Relaxed crystal structures

MoGe2 (Pnma), relaxed in PBEsol:
{"group": "Pnma", "cell": {"a": 6.319, "b": 3.436, "c": 8.548}, "sites": [["Mo", "4c", 0.2506, 0.25, 0.1714], ["Ge", "4c", 0.0616, 0.25, 0.8676], ["Ge", "4c", 0.1359, 0.25, 0.4591]]}
